Relaxed structures: P42/m PdS(001) on Pm-3m BaSnO3(100)

2 cells of PdS(001) on 5 of BaSnO3(100), with [1-10] along [012]; the film is strained by +1.1% and +1.1% in the plane and −1.1% along its normal. The learned potential PET-MAD placed the film on the substrate, for up to three pairs of terminations. DFT then relaxed up to 6 Å on each side of the interface, with the rest of the substrate held and the rest of the film rigid, and the same atoms of each slab alone.

The interface (25 Ba, 75 O, 56 Pd, 56 S and 25 Sn atoms), relaxed in r2SCAN+rVV10:
237
Lattice="4.1233 8.2465 0 -8.2465 4.1233 0 0 0 56" pbc="T T F"
O -2.065 2.06 7.07
O -6.188 6.183 7.07
O -2.065 6.183 7.07
O 2.059 6.183 7.07
O -2.065 10.307 7.07
Ba -8.245 4.122 7.194
Ba -4.122 4.122 7.194
Ba 0.001 4.122 7.194
Ba -4.122 8.245 7.194
Ba 0.001 8.245 7.194
Sn -2.063 2.059 9.109
O 0 2.06 9.13
O -6.184 4.122 9.13
O -2.061 4.122 9.13
Sn -6.186 6.183 9.109
O -4.123 6.183 9.13
Sn -2.063 6.183 9.109
O 0 6.183 9.13
Sn 2.061 6.183 9.109
O -6.184 8.245 9.13
O -2.061 8.245 9.13
O 2.062 8.245 9.13
O -4.123 10.307 9.13
Sn -2.063 10.306 9.109
O 0 10.307 9.13
O -2.063 2.062 11.18
Ba -4.126 4.12 11.209
Ba -0.003 4.12 11.209
O -6.186 6.185 11.18
O -2.063 6.185 11.18
O 2.061 6.185 11.18
Ba -4.126 8.244 11.209
Ba -0.002 8.244 11.209
Ba 4.121 8.244 11.209
O -2.063 10.309 11.18
O -4.123 2.062 13.243
Sn -2.062 2.062 13.243
O 0 2.062 13.243
O -6.185 4.123 13.243
O -2.062 4.123 13.243
O 2.062 4.123 13.243
Sn -6.185 6.185 13.243
O -4.123 6.185 13.243
Sn -2.062 6.185 13.243
O 0 6.185 13.243
Sn 2.062 6.185 13.243
O -2.062 8.247 13.243
O 2.062 8.246 13.243
O -4.123 10.308 13.243
Sn -2.062 10.308 13.243
Ba 0 0 15.304
O -2.062 2.062 15.304
Ba -4.123 4.123 15.304
Ba 0 4.123 15.304
O -6.185 6.185 15.304
O -2.062 6.185 15.304
O 2.062 6.185 15.304
Ba -4.123 8.246 15.304
Ba 0 8.246 15.304
O -2.062 10.308 15.304
O -4.123 2.062 17.366
Sn -2.062 2.062 17.366
O 0 2.062 17.366
O -6.185 4.123 17.366
O -2.062 4.123 17.366
O 2.062 4.123 17.366
Sn -6.185 6.185 17.366
O -4.123 6.185 17.366
Sn -2.062 6.185 17.366
O 0 6.185 17.366
Sn 2.062 6.185 17.366
O -2.062 8.247 17.366
O 2.062 8.246 17.366
O -4.123 10.308 17.366
Sn -2.062 10.308 17.366
Ba 0 0 19.428
O -2.062 2.062 19.428
Ba -4.123 4.123 19.428
Ba 0 4.123 19.428
O -6.185 6.185 19.428
O -2.062 6.185 19.428
O 2.062 6.185 19.428
Ba -4.123 8.246 19.428
Ba 0 8.246 19.428
O -2.062 10.308 19.428
O 2.079 8.245 21.444
O -4.124 2.065 21.473
Sn -2.062 2.055 21.478
O 0.007 2.071 21.495
O -6.192 4.13 21.47
O -2.064 4.116 21.489
Sn -6.181 6.19 21.49
O -4.125 6.187 21.475
Sn -2.061 6.182 21.496
O 0.003 6.174 21.484
Sn 2.066 6.188 21.482
O -6.18 8.247 21.505
O -2.047 8.249 21.497
O -4.117 10.295 21.479
Sn -2.057 10.312 21.487
O -2.071 1.974 23.53
Ba -4.122 4.124 23.519
Ba -0.003 4.146 23.534
O 2.082 6.268 23.537
Ba -4.091 8.25 23.541
Ba -0.019 8.235 23.537
Ba -4.112 12.361 23.504
O -6.15 6.136 23.581
O -2.086 6.177 23.554
O -2.068 10.374 23.558
O -2.009 4.102 25.374
O 0.049 6.227 25.436
O -2.124 8.203 25.421
O 0.008 2.009 25.505
O -6.133 8.283 25.454
O -0.029 10.222 25.512
O -4.116 10.371 25.486
Sn -2.151 2.12 25.561
O -4.087 6.017 25.62
Sn 2.079 6.171 25.582
Sn -6.158 6.306 25.623
Sn -2.077 10.219 25.622
Sn -1.967 6.186 25.659
O 2.271 8.301 25.699
O -6.012 4.109 25.77
Pd -0.051 0.551 26.986
Pd -4.387 4.508 27.043
Pd 1.461 7.598 27.978
S -2.461 5.181 28.12
S -7.032 6.17 28.219
S -0.867 8.018 28.315
Pd -0.626 3.607 28.375
Pd -2.53 9.761 28.449
S -2.142 1.813 28.51
S -4.084 7.987 28.483
S -4.453 11.29 28.474
S 0.908 5.378 28.637
S -5.209 3.311 28.693
Pd -3.164 6.451 29.99
Pd -3.628 2.578 30.13
Pd -6.105 4.958 30.082
Pd -5.642 8.755 30.064
Pd -0.057 6.921 30.189
Pd 3.073 8.533 30.174
S -2 1.853 31.625
S -5.198 3.42 31.636
S 1.036 5.422 31.627
S -4.043 7.997 31.558
Pd -2.571 9.836 31.739
Pd -0.491 3.644 31.775
S -2.322 5.159 31.838
S -6.909 6.277 31.867
S -0.753 8.342 31.888
S -4.376 11.348 31.895
Pd -3.912 4.282 33.378
Pd -7.706 4.686 33.376
Pd 2.273 6.344 33.378
Pd -1.521 6.748 33.376
Pd -5.313 7.156 33.378
Pd 0.872 9.218 33.378
S -2.316 5.161 34.881
S -6.911 6.279 34.877
S -0.726 8.34 34.877
S -4.378 11.346 34.881
Pd -0.49 3.658 35.014
Pd -2.552 9.842 35.014
S -5.175 3.425 35.148
S 1.01 5.486 35.148
S -1.995 1.835 35.15
S -4.056 8.019 35.15
Pd -6.048 5.023 36.649
Pd 0.137 7.084 36.649
Pd -3.583 2.636 36.652
Pd -3.178 6.421 36.651
Pd 3.007 8.483 36.651
Pd -5.645 8.821 36.652
S -1.993 1.834 38.153
S -5.175 3.427 38.154
S 1.01 5.489 38.154
S -4.054 8.019 38.153
Pd -0.487 3.659 38.287
Pd -2.549 9.843 38.287
S -2.314 5.157 38.42
S -6.909 6.28 38.422
S -0.724 8.341 38.422
S -4.376 11.342 38.42
Pd -3.912 4.282 39.924
Pd -7.706 4.686 39.922
Pd 2.273 6.344 39.924
Pd -1.521 6.748 39.922
Pd -5.313 7.156 39.924
Pd 0.872 9.218 39.924
S -2.316 5.161 41.427
S -6.911 6.279 41.423
S -0.726 8.34 41.423
S -4.378 11.346 41.427
Pd -0.49 3.658 41.56
Pd -2.552 9.842 41.56
S -1.995 1.835 41.696
S -5.175 3.425 41.694
S 1.01 5.486 41.694
S -4.056 8.019 41.696
Pd -3.583 2.636 43.198
Pd -6.048 5.023 43.195
Pd -3.178 6.421 43.197
Pd 0.137 7.084 43.195
Pd 3.007 8.483 43.197
Pd -5.645 8.821 43.198
S -4.047 8.042 44.646
S -1.994 1.85 44.708
S -5.181 3.4 44.677
S 1.009 5.473 44.674
Pd -0.47 3.648 44.836
Pd -2.555 9.85 44.808
S -2.291 5.16 44.979
S -6.893 6.266 45.045
S -0.766 8.302 44.974
S -4.327 11.409 44.996
Pd -3.851 4.131 46.441
Pd 2.321 6.265 46.415
Pd -5.261 7.322 46.407
Pd -1.548 6.731 46.534
Pd 0.729 9.361 46.461
Pd -7.717 4.716 46.609
S -2.414 5.144 48.041
S -0.785 8.37 48.033
S -4.463 11.345 48.035
S 0.884 5.558 48.148
Pd -0.676 3.52 48.218
Pd -2.576 9.917 48.164
S -5.026 3.325 48.309
S -4.074 8.027 48.28
S -2.354 1.909 48.398
Pd -4.824 5.632 48.551
S -7.241 5.912 48.584
Pd 1.536 7.837 48.621
Pd -6.229 7.946 48.94

The strained slab of P42/m PdS(001) alone (56 Pd and 56 S atoms), relaxed in r2SCAN+rVV10:
112
Lattice="4.1233 8.2465 0 -8.2465 4.1233 0 0 0 34.56" pbc="T T F"
Pd -0.342 1.153 6.708
Pd -4.51 5.72 6.926
S -2.39 2.166 6.971
Pd 1.534 7.989 6.984
S -2.221 5.446 7.198
S -0.77 8.222 7.239
S -4.379 11.354 7.312
Pd -0.527 3.767 7.383
S -6.796 6.393 7.366
Pd -2.454 9.868 7.373
S 1.002 5.572 7.54
S -5.166 3.53 7.553
S -3.969 8.041 7.553
Pd -3.543 2.662 8.98
Pd -5.625 8.844 9.048
Pd -2.984 6.553 9.122
Pd 0.011 7.029 9.116
Pd -6.13 5.003 9.157
Pd 3.169 8.394 9.181
S -1.976 1.815 10.504
S -5.1 3.4 10.573
S 1.04 5.476 10.584
S -4.043 8.057 10.59
Pd -0.466 3.641 10.715
Pd -2.512 9.852 10.748
S -2.268 5.158 10.867
S -6.893 6.295 10.898
S -0.71 8.358 10.89
S -4.315 11.329 10.94
Pd -3.878 4.29 12.378
Pd -7.673 4.694 12.377
Pd 2.307 6.352 12.378
Pd -1.488 6.756 12.377
Pd -5.279 7.164 12.379
Pd 0.905 9.226 12.379
S -2.283 5.169 13.881
S -6.877 6.287 13.877
S -0.692 8.348 13.877
S -4.345 11.354 13.881
Pd -0.457 3.666 14.014
Pd -2.518 9.851 14.014
S -5.142 3.433 14.149
S 1.043 5.494 14.149
S -1.961 1.843 14.151
S -4.023 8.027 14.151
Pd -6.015 5.031 15.649
Pd 0.17 7.092 15.649
Pd -3.55 2.644 15.652
Pd -3.144 6.429 15.652
Pd 3.041 8.491 15.652
Pd -5.612 8.829 15.652
S -1.959 1.842 17.153
S -5.141 3.435 17.154
S 1.043 5.497 17.154
S -4.021 8.027 17.153
Pd -0.454 3.667 17.287
Pd -2.515 9.851 17.287
S -2.281 5.165 17.421
S -6.875 6.288 17.422
S -0.691 8.349 17.422
S -4.343 11.35 17.421
Pd -3.878 4.29 18.924
Pd -7.673 4.694 18.923
Pd 2.307 6.352 18.924
Pd -1.488 6.756 18.923
Pd -5.279 7.164 18.925
Pd 0.905 9.226 18.925
S -2.283 5.169 20.427
S -6.877 6.287 20.423
S -0.692 8.348 20.423
S -4.345 11.354 20.427
Pd -0.457 3.666 20.56
Pd -2.518 9.851 20.56
S -1.961 1.843 20.697
S -5.142 3.433 20.695
S 1.043 5.494 20.695
S -4.023 8.027 20.697
Pd -3.55 2.644 22.198
Pd -6.015 5.031 22.195
Pd -3.144 6.429 22.198
Pd 0.17 7.092 22.195
Pd 3.041 8.491 22.198
Pd -5.612 8.829 22.198
S -4.014 8.05 23.646
S -1.961 1.858 23.709
S -5.148 3.408 23.677
S 1.042 5.481 23.674
Pd -0.437 3.656 23.836
Pd -2.522 9.858 23.809
S -2.257 5.168 23.979
S -6.86 6.274 24.045
S -0.733 8.31 23.975
S -4.294 11.417 23.997
Pd -3.817 4.139 25.442
Pd 2.354 6.273 25.415
Pd -5.228 7.33 25.408
Pd -1.515 6.739 25.535
Pd 0.762 9.369 25.461
Pd -7.684 4.724 25.609
S -2.38 5.152 27.041
S -0.751 8.378 27.034
S -4.43 11.353 27.035
S 0.917 5.566 27.149
Pd -0.643 3.528 27.218
Pd -2.543 9.925 27.165
S -4.993 3.333 27.309
S -4.041 8.034 27.28
S -2.321 1.917 27.398
Pd -4.791 5.64 27.551
S -7.208 5.92 27.585
Pd 1.57 7.845 27.621
Pd -6.196 7.954 27.941

The interface (25 Ba, 75 O, 56 Pd, 56 S and 25 Sn atoms), relaxed in r2SCAN+rVV10:
237
Lattice="4.1233 8.2465 0 -8.2465 4.1233 0 0 0 56" pbc="T T F"
Sn -2.063 2.06 6.987
O -0.001 2.059 6.969
O -6.182 4.122 6.969
O -2.059 4.122 6.969
Sn -6.187 6.184 6.987
O -4.124 6.182 6.969
Sn -2.063 6.184 6.987
O -0.001 6.182 6.969
Sn 2.06 6.184 6.987
O -6.182 8.245 6.969
O -2.059 8.245 6.969
O 2.064 8.245 6.969
O -4.124 10.306 6.969
Sn -2.063 10.307 6.987
O -0.001 10.306 6.969
O -2.062 2.061 9.014
Ba -4.125 4.12 8.96
Ba -0.002 4.12 8.96
O -6.185 6.184 9.014
O -2.062 6.184 9.014
O 2.062 6.184 9.014
Ba -4.125 8.243 8.96
Ba -0.002 8.243 8.96
Ba 4.122 8.243 8.96
O -2.062 10.307 9.014
O -4.123 2.061 11.07
Sn -2.061 2.06 11.075
O 0.001 2.061 11.07
O -6.183 4.122 11.07
O -2.059 4.122 11.07
Sn -6.184 6.183 11.075
O -4.123 6.184 11.07
Sn -2.061 6.183 11.075
O 0.001 6.184 11.07
Sn 2.062 6.183 11.075
O -6.183 8.245 11.07
O -2.059 8.245 11.07
O 2.064 8.245 11.07
O -4.122 10.308 11.07
Sn -2.061 10.306 11.075
Ba 0 0 13.13
O -2.062 2.062 13.13
Ba -4.123 4.123 13.13
Ba 0 4.123 13.13
O -6.185 6.185 13.13
O -2.062 6.185 13.13
O 2.062 6.185 13.13
Ba -4.123 8.246 13.13
Ba 0 8.246 13.13
O -2.062 10.308 13.13
O -4.123 2.062 15.192
Sn -2.062 2.062 15.192
O 0 2.062 15.192
O -6.185 4.123 15.192
O -2.062 4.123 15.192
O 2.062 4.123 15.192
Sn -6.185 6.185 15.192
O -4.123 6.185 15.192
Sn -2.062 6.185 15.192
O 0 6.185 15.192
Sn 2.062 6.185 15.192
O -2.062 8.247 15.192
O 2.062 8.246 15.192
O -4.123 10.308 15.192
Sn -2.062 10.308 15.192
Ba 0 0 17.253
O -2.062 2.062 17.253
Ba -4.123 4.123 17.253
Ba 0 4.123 17.253
O -6.185 6.185 17.253
O -2.062 6.185 17.253
O 2.062 6.185 17.253
Ba -4.123 8.246 17.253
Ba 0 8.246 17.253
O -2.062 10.308 17.253
O -4.123 2.062 19.315
Sn -2.062 2.062 19.315
O 0 2.062 19.315
O -6.185 4.123 19.315
O -2.062 4.123 19.315
O 2.062 4.123 19.315
Sn -6.185 6.185 19.315
O -4.123 6.185 19.315
Sn -2.062 6.185 19.315
O 0 6.185 19.315
Sn 2.062 6.185 19.315
O -2.062 8.247 19.315
O 2.062 8.246 19.315
O -4.123 10.308 19.315
Sn -2.062 10.308 19.315
O -2.049 2.06 21.36
Ba -4.128 4.133 21.367
Ba 0.007 4.124 21.361
O -6.175 6.213 21.377
O -2.032 6.208 21.377
O 2.017 6.171 21.377
Ba -4.129 8.247 21.37
Ba -0.01 8.248 21.363
Ba 4.122 8.246 21.373
O -2.08 10.285 21.369
O -4.138 2.082 23.362
Sn -2.071 2.058 23.401
O 0.003 2.06 23.417
O -6.189 4.136 23.382
O -2.056 4.142 23.396
O -4.107 6.197 23.438
Sn -2.049 6.191 23.448
Sn 2.04 6.195 23.448
O 2.041 8.24 23.418
O -4.15 10.293 23.395
Sn -2.091 10.321 23.43
O 2.042 4.133 23.485
Sn -6.174 6.185 23.451
O -2.058 8.233 23.489
O -0.003 6.182 23.564
O -2.093 2.096 25.408
Ba -0.121 3.897 25.407
Ba -4.176 4.097 25.439
O -2.052 10.346 25.44
Ba -8.219 4.125 25.52
O -2.143 6.053 25.53
O -6.172 6.154 25.496
O 2.269 6.216 25.504
Ba -4.143 8.274 25.452
Ba 0.005 8.554 25.456
Pd 1.134 6.122 27.185
Pd -1.906 6.575 27.521
Pd -5.957 5.986 27.992
S -0.044 2.103 28.335
S 2.655 7.357 28.397
S -3.659 5.387 28.48
S -1.862 8.655 28.535
S -3.211 1.934 28.6
S -6.448 3.62 28.615
Pd -1.717 3.724 28.693
Pd -3.8 9.975 28.686
S -5.3 8.148 28.809
S -0.179 5.528 28.865
Pd -4.823 2.755 30.098
Pd -7.443 5.061 30.207
Pd 1.748 8.599 30.171
Pd -4.339 6.621 30.331
Pd -1.157 7.226 30.253
Pd 1.359 4.797 30.366
S -3.285 1.942 31.67
S -6.403 3.537 31.68
S -0.29 5.593 31.797
S -5.273 8.156 31.833
Pd -1.774 3.748 31.87
Pd -3.8 9.994 31.892
S 0.049 2.256 31.992
S -3.569 5.253 32.038
S 2.593 7.353 31.996
S -1.998 8.482 32.035
Pd -0.732 0.684 33.516
Pd -5.184 4.403 33.517
Pd 1.001 6.465 33.517
Pd -2.794 6.869 33.516
Pd -6.585 7.277 33.518
Pd -0.4 9.338 33.518
S 0.063 2.276 35.016
S -3.589 5.282 35.02
S 2.596 7.343 35.02
S -1.998 8.461 35.016
Pd -1.763 3.778 35.153
Pd -3.824 9.963 35.153
S -3.267 1.955 35.29
S -6.448 3.545 35.288
S -0.263 5.607 35.288
S -5.329 8.14 35.29
Pd -4.856 2.757 36.791
Pd 1.329 4.818 36.791
Pd -7.321 5.144 36.788
Pd -4.45 6.542 36.791
Pd -1.136 7.205 36.788
Pd 1.735 8.604 36.791
S -3.265 1.955 38.292
S -6.447 3.548 38.293
S -0.262 5.609 38.293
S -5.327 8.14 38.292
Pd -1.76 3.779 38.426
Pd -3.821 9.964 38.426
S 0.065 2.277 38.561
S -3.587 5.278 38.56
S 2.598 7.34 38.56
S -1.996 8.462 38.561
Pd -0.732 0.684 40.062
Pd -5.184 4.403 40.063
Pd 1.001 6.465 40.063
Pd -2.794 6.869 40.062
Pd -6.585 7.277 40.064
Pd -0.4 9.338 40.064
S 0.063 2.276 41.562
S -3.589 5.282 41.566
S 2.596 7.343 41.566
S -1.998 8.461 41.562
Pd -1.763 3.778 41.699
Pd -3.824 9.963 41.699
S -3.267 1.955 41.836
S -6.448 3.545 41.834
S -0.263 5.607 41.834
S -5.329 8.14 41.836
Pd -4.856 2.757 43.337
Pd 1.329 4.818 43.337
Pd -7.321 5.144 43.334
Pd -4.45 6.542 43.337
Pd -1.136 7.205 43.334
Pd 1.735 8.604 43.337
S -3.258 1.978 44.785
S -6.449 3.532 44.813
S -0.269 5.583 44.816
S -5.329 8.156 44.848
Pd -1.766 3.786 44.948
Pd -3.805 9.953 44.975
S 0.023 2.238 45.114
S -3.538 5.345 45.136
S 2.622 7.343 45.118
S -1.981 8.448 45.185
Pd -0.349 9.504 46.547
Pd 1.518 3.297 46.6
Pd -5.137 4.324 46.554
Pd 1.062 6.314 46.581
Pd -0.759 0.667 46.674
Pd -2.805 6.898 46.748
S 0.004 2.306 48.173
S -3.674 5.281 48.175
S 2.499 7.326 48.181
S -6.573 3.617 48.288
Pd -1.788 3.853 48.304
S -3.285 1.962 48.42
S -0.114 5.507 48.448
Pd -4.01 9.825 48.357
S -5.689 8.214 48.537
Pd 0.088 7.814 48.691
S -2.329 8.095 48.724
Pd -5.921 5.896 48.76
Pd -1.317 10.128 49.08
